Relaxed structures: C2/c Al2Ge2O7(110) on Cc BiScO3(010)

2 cells of Al2Ge2O7(110) on 1 of BiScO3(010), with [1-12] along [100]; the film is strained by −0.3% and −4.8% in the plane and +2.0% along its normal. The learned potential PET-MAD placed the film on the substrate, for up to three pairs of terminations. DFT then relaxed up to 6 Å on each side of the interface, with the rest of the substrate held and the rest of the film rigid, and the same atoms of each slab alone.

The interface (32 Al, 28 Bi, 32 Ge, 196 O and 28 Sc atoms), relaxed in r2SCAN+rVV10:
316
Lattice="9.8554 0 0 3.1643 9.5394 0 0 0 56" pbc="T T F"
O 7.744 7.409 7.549
O 2.59 7.514 7.599
O 6.696 0.191 7.883
O 5.26 9.184 7.912
O 3.398 2.335 8.345
Bi 4.428 7.354 8.436
Bi 7.872 9.281 8.396
O 6.529 4.521 8.597
Sc 11.245 8.618 8.736
Sc 7.896 6.057 8.923
Sc 1.803 1.287 8.995
Bi 7.828 2.641 9.139
Sc 4.739 3.571 9.063
O 9.546 0.689 9.238
Bi 11.278 4.926 9.261
O 10.018 6.947 9.335
O 9.033 4.473 9.739
O 5.853 2.31 10.14
O 3.651 4.884 10.075
O 1.302 2.957 10.256
O 3.156 7.679 10.329
O 7.553 7.339 10.489
O 2.153 0.262 10.707
O 10.587 9.199 10.755
Bi 9.796 0.09 11.298
O 8.321 2.323 11.303
O 11.109 5.437 11.381
Bi 9.661 7.333 11.447
Sc 9.81 3.663 11.711
Sc 3.261 6.061 11.748
Sc 6.537 1.275 11.802
Sc 6.406 8.463 11.834
Bi 3.117 2.504 12.078
O 4.633 0.48 12.189
Bi 6.526 4.78 12.176
O 5.16 6.797 12.226
O 1.119 2.531 13.015
O 3.684 4.45 13.004
O 8.568 4.82 12.982
O 6.078 2.873 13.059
O 2.702 7.301 13.436
O 7.661 7.643 13.392
O 5.266 9.22 13.447
O 6.986 0.05 13.469
Bi 4.948 0.025 14.322
O 3.53 2.054 14.273
O 6.171 5.288 14.276
Bi 4.718 7.301 14.339
Sc 4.845 3.665 14.644
Sc 1.598 1.283 14.682
Sc 8.108 6.053 14.665
Sc 11.355 8.434 14.702
Bi 8.063 2.531 15.007
Bi 1.602 4.795 15.024
O 9.517 0.518 15.07
O 10.04 6.824 15.073
O 6.047 2.531 15.911
O 8.611 4.45 15.899
O 3.641 4.82 15.877
O 1.151 2.873 15.954
O 7.629 7.301 16.331
O 2.733 7.643 16.287
O 10.193 9.22 16.343
O 2.059 0.05 16.364
Bi 0.02 0.025 17.218
O 8.457 2.054 17.169
O 11.099 5.288 17.172
Bi 9.646 7.301 17.235
Sc 9.773 3.665 17.54
Sc 6.526 1.283 17.577
Sc 3.18 6.053 17.56
Sc 6.427 8.434 17.598
Bi 3.136 2.531 17.903
Bi 6.53 4.795 17.919
O 4.589 0.518 17.966
O 5.112 6.824 17.968
O 1.119 2.531 18.806
O 3.684 4.45 18.795
O 8.568 4.82 18.773
O 6.078 2.873 18.85
O 2.702 7.301 19.227
O 7.661 7.643 19.183
O 5.266 9.22 19.238
O 6.986 0.05 19.26
Bi 4.948 0.025 20.114
O 3.53 2.054 20.064
O 6.171 5.288 20.067
Bi 4.718 7.301 20.13
Sc 4.845 3.665 20.435
Sc 1.598 1.283 20.473
Sc 8.108 6.053 20.456
Sc 11.355 8.434 20.493
Bi 8.063 2.531 20.798
Bi 1.602 4.795 20.815
O 9.517 0.518 20.861
O 10.04 6.824 20.864
O 6.047 2.531 21.702
O 1.151 2.873 21.746
O 8.611 4.45 21.69
O 3.641 4.82 21.668
O 5.246 9.441 22.026
O 2.74 7.636 22.081
O 10.224 9.227 22.138
O 7.552 7.181 22.286
Bi 0.134 0.007 23.035
O 8.458 2.096 22.98
O 11.1 5.298 22.952
Bi 9.657 7.257 23.026
Sc 6.621 1.238 23.331
Sc 9.77 3.673 23.265
Sc 3.155 6.095 23.342
Bi 6.476 5.032 23.522
Sc 6.365 8.578 23.534
O 5.064 6.884 23.783
O 4.871 0.248 23.945
Bi 3.719 2.627 23.978
O 8.508 5.11 24.332
O 5.855 2.928 24.375
O 2.001 0.237 24.675
O 3.573 4.587 24.807
O 10.679 2.863 24.9
O 2.592 7.263 25.027
O 7.208 0.709 25.438
O 6.921 7.875 25.545
O 9.547 7.68 25.642
O 6.226 5.313 25.762
O 3.766 1.908 25.989
Bi 11.278 4.829 25.957
Sc 8.091 6.234 26.049
Bi 4.796 7.012 26.049
Bi 7.466 2.812 26.086
Bi 8.28 9.537 26.117
Sc 1.638 1.512 26.152
Sc 11.345 8.237 26.328
O 9.775 0.19 26.498
O 9.248 4.827 26.988
O 2.155 3.352 27.209
Sc 4.148 3.627 27.435
O 6.056 2.666 27.729
O 3.999 5.659 27.743
O 11.135 6.609 27.657
O 8.496 2.138 27.961
Ge 9.492 0.734 28.134
O 8.209 6.771 28.176
Ge 9.767 5.819 28.451
O 1.292 0.972 28.56
O 11.554 9.014 28.671
Al 7.249 2.624 29.171
O 10.438 4.396 29.238
O 3.985 3.849 29.444
O 7.354 4.312 29.533
Al 3.75 5.602 29.546
Al 7.595 7.778 29.471
O 8.723 9.081 29.466
O 6.005 8.541 29.748
Al 2.115 0.757 30.094
O 3.718 1.467 30.211
O 10.314 6.843 30.224
O 3.264 7.298 30.208
Ge 11.532 8.106 30.204
O 5.294 6.072 30.343
O 8.857 2.188 30.39
O 6.518 1.796 30.622
Ge 10.081 3.442 30.637
Ge 5.181 0.674 30.706
Ge 6.777 5.269 30.81
O 1.669 2.459 30.901
Al 3.355 3.165 30.941
O 7.892 6.651 30.852
Al 4.938 7.743 30.993
O 2.798 4.86 31.357
O 4.327 9.454 31.387
O 11.22 9.18 31.499
Al 8.02 1.374 31.766
O 9.465 4.516 31.819
Al 9.546 6.254 31.788
O 4.434 2.827 32.301
O 8.135 9.52 32.279
O 6.599 4.749 32.426
O 5.872 7.626 32.488
O 9.454 1.637 32.946
O 11.049 6.495 32.912
Ge 2.496 5.286 33.035
Ge 0.928 0.485 33.063
Ge 5.845 3.335 33.098
Ge 7.391 8.138 33.072
O 7.159 2.16 33.189
O 8.738 7.012 33.229
O 2.336 1.119 33.765
O 3.918 5.888 33.765
O 1.796 3.93 33.918
O 3.378 8.7 33.918
Al 8.644 2.48 34.353
Al 10.226 7.25 34.353
O 8.57 4.2 34.491
O 10.152 8.97 34.491
O 5.517 3.908 34.717
O 7.099 8.677 34.717
Al 3.377 0.861 35.131
Al 4.959 5.631 35.131
O 5.094 1.399 35.329
O 6.676 6.169 35.329
O 10.168 2.201 35.484
O 11.75 6.97 35.484
Ge 1.619 3.381 35.555
Ge 3.201 8.15 35.555
Ge 6.56 0.517 35.727
Ge 8.142 5.287 35.727
O 7.865 1.698 35.799
O 9.447 6.468 35.799
O 3.088 2.504 35.953
O 4.671 7.274 35.953
Al 4.804 3.042 36.155
Al 6.387 7.811 36.155
O 4.251 4.764 36.569
O 5.833 9.534 36.569
O 11.051 4.468 36.792
O 12.633 9.238 36.792
Al 9.389 1.417 36.929
Al 10.971 6.187 36.929
O 7.962 4.739 37.365
O 9.545 9.508 37.365
O 5.839 2.782 37.526
O 7.421 7.552 37.526
O 1.019 1.665 38.083
O 2.601 6.435 38.083
Ge 2.347 0.521 38.222
Ge 7.277 3.382 38.208
Ge 3.929 5.29 38.222
Ge 8.859 8.152 38.208
O 8.605 2.239 38.342
O 10.187 7.008 38.342
O 3.781 1.123 38.908
O 5.363 5.893 38.908
O 3.241 3.935 39.061
O 4.823 8.704 39.061
Al 10.089 2.484 39.496
Al 11.671 7.254 39.496
O 10.015 4.204 39.634
O 11.597 8.974 39.634
O 6.962 3.912 39.86
O 8.544 8.681 39.86
Al 4.822 0.865 40.274
Al 6.404 5.635 40.274
O 6.539 1.403 40.472
O 8.121 6.173 40.472
O 1.758 2.205 40.627
O 3.34 6.974 40.627
Ge 3.064 3.385 40.698
Ge 4.646 8.154 40.698
Ge 8.005 0.521 40.87
O 9.31 1.702 40.942
Ge 9.587 5.291 40.87
O 10.892 6.472 40.942
O 4.533 2.508 41.096
O 6.116 7.278 41.096
Al 6.25 3.046 41.298
Al 7.832 7.815 41.298
O 5.696 4.768 41.712
O 7.278 9.538 41.712
O 2.64 4.472 41.935
O 4.222 9.242 41.935
Al 0.978 1.422 42.072
Al 2.561 6.191 42.072
O 9.408 4.743 42.508
O 10.99 9.512 42.508
O 7.284 2.786 42.669
O 8.866 7.556 42.669
O 2.489 1.705 43.209
O 4.071 6.475 43.209
Ge 3.786 0.515 43.36
Ge 8.707 3.405 43.368
Ge 5.368 5.285 43.36
Ge 10.29 8.175 43.368
O 10.075 2.281 43.491
O 11.658 7.051 43.491
O 5.28 1.143 43.88
O 6.862 5.913 43.88
O 4.628 3.985 44.272
O 6.21 8.755 44.272
Al 1.787 2.648 44.563
O 1.665 4.377 44.611
Al 3.369 7.418 44.563
O 3.247 9.147 44.611
O 8.478 3.911 45.055
O 10.06 8.681 45.055
Al 6.015 0.766 45.4
O 7.789 1.478 45.446
Al 7.597 5.536 45.4
O 9.371 6.248 45.446
Ge 9.282 0.649 45.761
O 3.16 2.369 45.827
Ge 10.864 5.419 45.761
O 4.743 7.139 45.827
Ge 4.728 3.572 45.986
Ge 6.31 8.342 45.986
O 0.703 1.948 46.067
O 2.286 6.718 46.067
O 6.438 4.504 46.3
O 8.021 9.274 46.3
Al 7.423 3.019 46.369
Al 9.006 7.788 46.369
O 5.765 2.208 46.481
O 7.347 6.978 46.481
Al 2.339 1.474 47.11
Al 3.921 6.244 47.11
O 3.908 4.552 47.154
O 5.49 9.322 47.154
O 10.655 4.732 47.359
O 12.238 9.502 47.359
Ge 10.165 3.097 47.665
Ge 11.747 7.867 47.665
O 8.483 2.916 47.782
O 10.065 7.686 47.782
O 1.58 2.274 48.47
O 3.163 7.044 48.47

The strained slab of C2/c Al2Ge2O7(110) alone (32 Al, 32 Ge and 112 O atoms), relaxed in r2SCAN+rVV10:
176
Lattice="9.8554 0 0 3.1643 9.5394 0 0 0 33.6" pbc="T T F"
O 8.053 1.607 6.542
O 9.635 6.377 6.542
O 1.155 0.966 7.238
O 2.737 5.735 7.238
Ge 9.329 0.788 7.342
Ge 10.911 5.558 7.342
O 10.418 3.928 7.677
O 12 8.698 7.677
Al 7.304 2.413 7.905
O 7.316 4.105 7.868
Al 8.887 7.182 7.905
O 8.898 8.875 7.868
O 3.875 1.687 8.54
O 5.457 6.457 8.54
Al 2.218 0.876 8.649
Al 3.8 5.645 8.649
O 4.781 4.158 8.72
O 6.363 8.928 8.72
Ge 4.911 0.32 9.029
O 8.931 1.944 8.954
Ge 6.493 5.09 9.029
O 10.514 6.714 8.954
O 6.476 1.521 9.19
O 8.059 6.291 9.19
Ge 10.207 3.238 9.273
Ge 11.789 8.008 9.273
O 1.848 2.411 9.582
Al 3.62 3.13 9.62
O 3.43 7.181 9.582
Al 5.202 7.899 9.621
O 2.736 4.751 9.962
O 4.319 9.521 9.962
O 9.554 4.285 10.417
O 11.136 9.055 10.417
Al 7.84 1.242 10.456
Al 9.422 6.011 10.456
O 6.586 4.681 10.748
O 8.168 9.451 10.747
O 4.356 2.748 11.138
O 5.938 7.518 11.138
O 9.417 1.619 11.521
O 10.999 6.389 11.521
Ge 0.926 0.491 11.649
Ge 2.508 5.261 11.649
Ge 5.847 3.38 11.658
Ge 7.429 8.15 11.658
O 7.142 2.187 11.808
O 8.724 6.957 11.808
O 2.345 1.111 12.353
O 3.927 5.881 12.353
O 1.806 3.923 12.506
O 3.388 8.693 12.506
Al 8.654 2.473 12.941
Al 10.236 7.243 12.941
O 8.579 4.193 13.079
O 10.162 8.963 13.079
O 5.526 3.901 13.305
O 7.109 8.67 13.305
Al 3.386 0.854 13.719
Al 4.968 5.623 13.719
O 5.103 1.392 13.917
O 6.685 6.162 13.917
O 10.178 2.193 14.072
Ge 1.628 3.373 14.143
O 11.76 6.963 14.072
Ge 3.21 8.143 14.143
Ge 6.569 0.51 14.315
Ge 8.151 5.279 14.315
O 7.874 1.691 14.387
O 9.457 6.46 14.387
O 3.098 2.497 14.541
O 4.68 7.266 14.541
Al 4.814 3.034 14.743
Al 6.396 7.804 14.743
O 4.261 4.757 15.157
O 5.843 9.527 15.157
O 11.06 4.461 15.38
O 12.642 9.23 15.38
Al 9.398 1.41 15.517
Al 10.98 6.18 15.517
O 7.972 4.731 15.953
O 9.554 9.501 15.953
O 5.849 2.775 16.114
O 7.431 7.545 16.114
O 1.028 1.658 16.671
O 2.611 6.427 16.671
Ge 2.356 0.514 16.81
Ge 7.286 3.375 16.796
Ge 3.938 5.283 16.81
Ge 8.868 8.145 16.796
O 8.614 2.231 16.93
O 10.196 7.001 16.93
O 3.79 1.116 17.496
O 5.372 5.885 17.496
O 3.25 3.927 17.649
O 4.833 8.697 17.649
Al 10.099 2.477 18.084
Al 11.681 7.247 18.084
O 10.024 4.197 18.221
O 11.607 8.967 18.221
O 6.971 3.905 18.448
O 8.554 8.674 18.448
Al 4.831 0.858 18.862
Al 6.413 5.628 18.862
O 6.548 1.396 19.06
O 8.13 6.166 19.06
O 1.767 2.198 19.215
O 3.349 6.967 19.215
Ge 3.073 3.378 19.286
Ge 4.655 8.147 19.286
Ge 8.014 0.514 19.458
O 9.319 1.695 19.53
Ge 9.596 5.283 19.458
O 10.901 6.465 19.53
O 4.543 2.501 19.684
O 6.125 7.27 19.684
Al 6.259 3.038 19.886
Al 7.841 7.808 19.886
O 5.706 4.761 20.3
O 7.288 9.531 20.3
O 2.649 4.465 20.523
O 4.231 9.234 20.523
Al 0.988 1.414 20.66
Al 2.57 6.184 20.66
O 9.417 4.736 21.096
O 10.999 9.505 21.096
O 7.294 2.779 21.257
O 8.876 7.549 21.257
O 2.498 1.698 21.796
O 4.081 6.467 21.796
Ge 3.795 0.508 21.948
Ge 5.378 5.277 21.948
Ge 8.717 3.398 21.956
Ge 10.299 8.168 21.956
O 10.085 2.274 22.079
O 11.667 7.044 22.079
O 5.289 1.136 22.468
O 6.872 5.906 22.468
O 4.637 3.978 22.86
O 6.219 8.748 22.86
Al 1.796 2.641 23.151
O 1.674 4.37 23.199
Al 3.378 7.41 23.151
O 3.257 9.139 23.199
O 8.488 3.904 23.643
O 10.07 8.673 23.643
Al 6.024 0.759 23.988
O 7.798 1.471 24.034
Al 7.606 5.529 23.988
O 9.38 6.24 24.034
Ge 9.291 0.642 24.349
Ge 10.873 5.412 24.349
O 3.17 2.362 24.415
O 4.752 7.132 24.415
Ge 4.737 3.565 24.574
Ge 6.319 8.335 24.574
O 0.713 1.941 24.655
O 2.295 6.711 24.655
O 6.448 4.497 24.888
O 8.03 9.267 24.888
Al 7.433 3.012 24.957
Al 9.015 7.781 24.957
O 5.774 2.201 25.069
O 7.356 6.971 25.069
Al 2.348 1.467 25.698
O 3.917 4.545 25.741
Al 3.93 6.237 25.698
O 5.5 9.315 25.741
O 10.665 4.725 25.946
O 12.247 9.495 25.946
Ge 10.174 3.09 26.253
Ge 11.756 7.859 26.253
O 8.492 2.909 26.37
O 10.074 7.679 26.37
O 1.59 2.267 27.058
O 3.172 7.036 27.058
